Relaxed surfaces of Y4Ge2N (I4/mmm)

Miller indices refer to the conventional cell with roughly a = 4.6 Å, c = 15.3 Å. A slab's termination, or an adsorbate's site, needn't be the most stable one. Unless it was free, the lattice is the bulk crystal's, which may come from another functional.

A (001) slab (4 Ge, 2 N and 8 Y atoms), relaxed in r2SCAN:
14
Lattice="4.5765 0 0 0 4.5765 0 0 0 28.0989" pbc="T T F"
Y 0 0 7.729
Ge 2.288 2.288 8.035
N 0 0 10.021
Y 2.288 0 10.208
Y 0 2.288 10.208
Ge 2.288 2.288 12.301
Y 0 0 12.874
Y 2.288 2.288 15.225
Ge 0 0 15.798
Y 2.288 0 17.89
Y 0 2.288 17.89
N 2.288 2.288 18.078
Ge 0 0 20.064
Y 2.288 2.288 20.37

A (101) slab (16 Ge, 8 N and 32 Y atoms), relaxed in r2SCAN:
56
Lattice="4.5765 0 0 0 15.9234 0 0 0 32.8338" pbc="T T F"
Y 2.288 15.793 7.636
N 0 0.299 7.796
Y 0 2.24 8.882
Y 2.288 10.472 9.198
Ge 2.288 13.223 9.344
Ge 0 5.031 9.517
Y 2.288 6.87 9.571
Y 0 14.921 9.765
Ge 0 9.143 10.356
Ge 2.288 1.22 10.491
Y 2.288 4.045 11.428
Y 0 11.934 11.546
Y 0 6.567 11.941
N 2.288 6.574 11.867
Y 2.288 14.479 12.069
N 0 14.603 12.068
Y 2.288 9.084 12.542
Y 0 1.03 12.737
Ge 0 3.91 13.648
Ge 2.288 11.874 13.742
Y 2.288 6.081 14.171
Y 0 13.933 14.295
Ge 0 8.003 14.741
Ge 2.288 0.013 14.85
Y 2.288 2.873 15.602
Y 0 10.78 15.655
N 2.288 5.349 16.34
Y 0 5.358 16.348
N 0 13.274 16.493
Y 2.288 13.265 16.486
Y 2.288 7.843 17.179
Y 0 15.751 17.231
Ge 0 2.687 17.984
Ge 2.288 10.621 18.093
Y 2.288 4.691 18.539
Y 0 12.543 18.663
Ge 0 6.75 19.091
Ge 2.288 14.713 19.186
Y 2.288 1.671 20.097
Y 0 9.539 20.292
N 2.288 4.02 20.766
Y 0 4.145 20.765
Y 2.288 12.056 20.892
N 0 12.05 20.967
Y 2.288 6.69 21.287
Y 0 14.578 21.405
Ge 0 1.481 22.343
Ge 2.288 9.481 22.478
Y 2.288 3.703 23.069
Y 0 11.754 23.263
Ge 2.288 13.593 23.317
Ge 0 5.4 23.49
Y 0 8.152 23.636
Y 2.288 0.46 23.952
N 2.288 2.401 25.038
Y 0 2.83 25.197

A (110) slab (8 Ge, 4 N and 16 Y atoms), relaxed in r2SCAN:
28
Lattice="6.4722 0 0 -3.2361 7.6258 0 0 0 28.2444" pbc="T T F"
Y 4.675 0 7.942
N 6.348 0 9.253
Ge 3.451 2.159 9.398
Ge 0.215 5.467 9.398
Y -0.043 2.633 9.634
Y 3.193 4.993 9.634
Y 1.851 0 10.435
Y 5.021 0 11.144
N 3.166 0 12.477
Ge -0.038 2.15 12.554
Y 3.216 2.549 12.552
Y -0.02 5.077 12.552
Ge 3.198 5.475 12.554
Y 1.361 0 13.871
Y 4.597 0 14.373
Ge 3.198 2.15 15.691
Y -0.02 2.549 15.693
Y 3.216 5.077 15.693
Ge -0.038 5.475 15.691
N 6.402 0 15.767
Y 1.785 0 17.1
Y 5.087 0 17.809
Y 3.193 2.633 18.61
Y -0.043 4.993 18.61
Ge 0.215 2.159 18.846
Ge 3.451 5.467 18.846
N 3.112 0 18.992
Y 1.439 0 20.303

A (103) slab (16 Ge, 8 N and 32 Y atoms), relaxed in r2SCAN:
56
Lattice="4.5765 0 0 0 20.521 0 0 0 28.9651" pbc="T T F"
Y 0 9.036 7.902
Y 2.288 3.04 8.068
Y 0 15.776 8.549
Y 2.288 11.457 8.907
N 0 10.912 8.958
Y 0 0.893 9.245
N 2.288 1.229 9.411
Ge 2.288 14.322 9.355
Ge 0 3.849 9.466
Ge 2.288 8.122 9.617
Ge 0 18.248 9.893
Y 0 6.294 10.868
Y 2.288 19.821 10.879
Y 0 9.88 11
Y 0 13.272 11.185
Y 2.288 2.762 11.326
Y 2.288 16.416 11.352
Ge 2.288 11.43 12.349
Ge 0 1.019 12.484
Y 2.288 8.24 12.641
N 0 8.345 12.712
Y 0 18.513 12.847
N 2.288 18.574 12.887
Ge 2.288 5.212 12.992
Ge 0 15.385 13.247
Y 0 6.682 14.317
Y 0 10.166 14.435
Y 2.288 20.508 14.39
Y 2.288 13.579 14.53
Y 0 3.237 14.575
Y 2.288 17.062 14.648
Ge 2.288 8.36 15.718
Ge 0 18.533 15.974
N 0 5.171 16.078
Y 2.288 5.232 16.118
N 2.288 15.4 16.253
Y 0 15.505 16.324
Ge 2.288 2.205 16.481
Ge 0 12.315 16.616
Y 0 0.462 17.639
Y 0 7.329 17.614
Y 2.288 10.473 17.78
Y 2.288 13.865 17.965
Y 0 3.924 18.086
Y 2.288 17.451 18.097
Ge 2.288 5.497 19.072
Ge 0 15.623 19.348
Ge 2.288 19.896 19.499
N 0 1.995 19.554
Ge 0 9.423 19.61
Y 2.288 2.331 19.72
N 2.288 12.833 20.007
Y 0 12.288 20.058
Y 2.288 7.969 20.416
Y 0 0.184 20.897
Y 2.288 14.709 21.063
